Relaxed surfaces of TbAl2Ge2 (P-3m1)

Miller indices refer to the conventional cell with roughly a = 4.2 Å, c = 6.7 Å. A slab's termination, or an adsorbate's site, needn't be the most stable one. Unless it was free, the lattice is the bulk crystal's, which may come from another functional.

A (01-12) slab (12 Al, 12 Ge and 6 Tb atoms), relaxed in r2SCAN:
30
Lattice="4.2352 0 0 0 9.9127 0 0 0 28.6378" pbc="T T F"
Ge 2.118 2.324 7.673
Al 0 3.78 7.873
Al 0 6.458 8.083
Tb 0 0.399 8.169
Ge 2.118 7.958 8.323
Ge 0 4.877 10.27
Al 2.118 6.3 10.35
Tb 2.118 2.879 10.582
Al 2.118 9.242 10.587
Ge 0 0.699 11.037
Ge 2.118 7.538 12.587
Al 0 8.893 12.916
Tb 0 5.476 13.118
Al 0 2.02 13.2
Ge 2.118 3.366 13.554
Ge 0 0.292 15.084
Al 2.118 1.638 15.438
Tb 2.118 8.096 15.52
Al 2.118 4.679 15.722
Ge 0 6.033 16.051
Ge 2.118 2.959 17.6
Tb 0 0.779 18.056
Al 0 4.329 18.051
Al 0 7.271 18.288
Ge 2.118 8.695 18.367
Ge 0 5.614 20.315
Tb 2.118 3.26 20.468
Al 2.118 7.114 20.555
Al 2.118 9.792 20.765
Ge 0 1.334 20.965

A (01-11) slab (10 Al, 10 Ge and 5 Tb atoms), relaxed in r2SCAN:
25
Lattice="4.2352 0 0 -2.1176 7.6094 0 0 0 30.226" pbc="T T F"
Al 2.119 4.431 8.138
Ge 0.001 5.632 8.384
Ge 2.119 2.065 8.724
Tb 0.001 0.064 8.888
Al 0.001 3.237 9.662
Al 0.001 6.134 10.903
Ge 2.119 7.292 11.708
Tb 2.119 1.824 11.894
Ge 0.001 3.914 12.129
Al 2.119 5.045 12.91
Al 0 0.271 14.133
Ge 2.118 1.432 14.861
Tb 0 3.536 15.113
Ge 2.118 5.64 15.365
Al 0 6.801 16.093
Al 2.116 2.027 17.316
Ge -0.001 3.158 18.097
Tb 2.116 5.248 18.332
Ge -0.001 7.389 18.518
Al -0.001 0.938 19.323
Al -0.001 3.834 20.564
Tb -0.001 7.008 21.338
Ge 2.117 5.007 21.502
Ge -0.001 1.44 21.842
Al 2.117 2.641 22.088

A (0001) slab (4 Al, 4 Ge and 2 Tb atoms), relaxed in r2SCAN:
10
Lattice="4.2352 0 0 -2.1176 3.6678 0 0 0 26.8045" pbc="T T F"
Al 0 2.445 7.806
Ge 2.118 1.223 8.124
Tb 0 0 10.068
Ge 0 2.445 11.798
Al 2.118 1.223 12.442
Al 0 2.445 14.363
Ge 2.118 1.223 15.006
Tb 0 0 16.737
Ge 0 2.445 18.681
Al 2.118 1.223 18.998

A (01-13) slab (12 Al, 12 Ge and 6 Tb atoms), relaxed in r2SCAN:
30
Lattice="4.2352 0 0 -2.1176 12.8657 0 0 0 26.584" pbc="T T F"
Ge 2.118 2.04 7.696
Al 0.001 3.357 7.951
Tb 0 0.243 8.583
Ge 0.001 10.938 9.137
Al 2.118 9.455 9.191
Ge 0 5.364 9.428
Al 2.118 6.806 9.383
Tb 2.118 3.32 10.435
Al 0 12.647 11.129
Ge 0 1.219 11.297
Al 0.001 9.665 11.414
Ge 2.118 8.246 11.582
Tb 0 6.324 12.257
Al 0 2.975 13.132
Ge 2.118 4.385 13.216
Ge 0 11.3 13.368
Al 2.118 12.709 13.452
Tb 2.117 9.361 14.327
Ge -0.001 7.438 15.002
Al 2.117 6.019 15.17
Ge 0 1.6 15.287
Al 2.118 3.038 15.455
Tb 0 12.364 16.149
Al -0.001 8.878 17.201
Ge 2.117 10.321 17.156
Ge 2.117 4.746 17.447
Al -0.001 6.229 17.393
Tb 0 2.576 18.001
Al 2.117 12.327 18.633
Ge 2.117 0.779 18.888
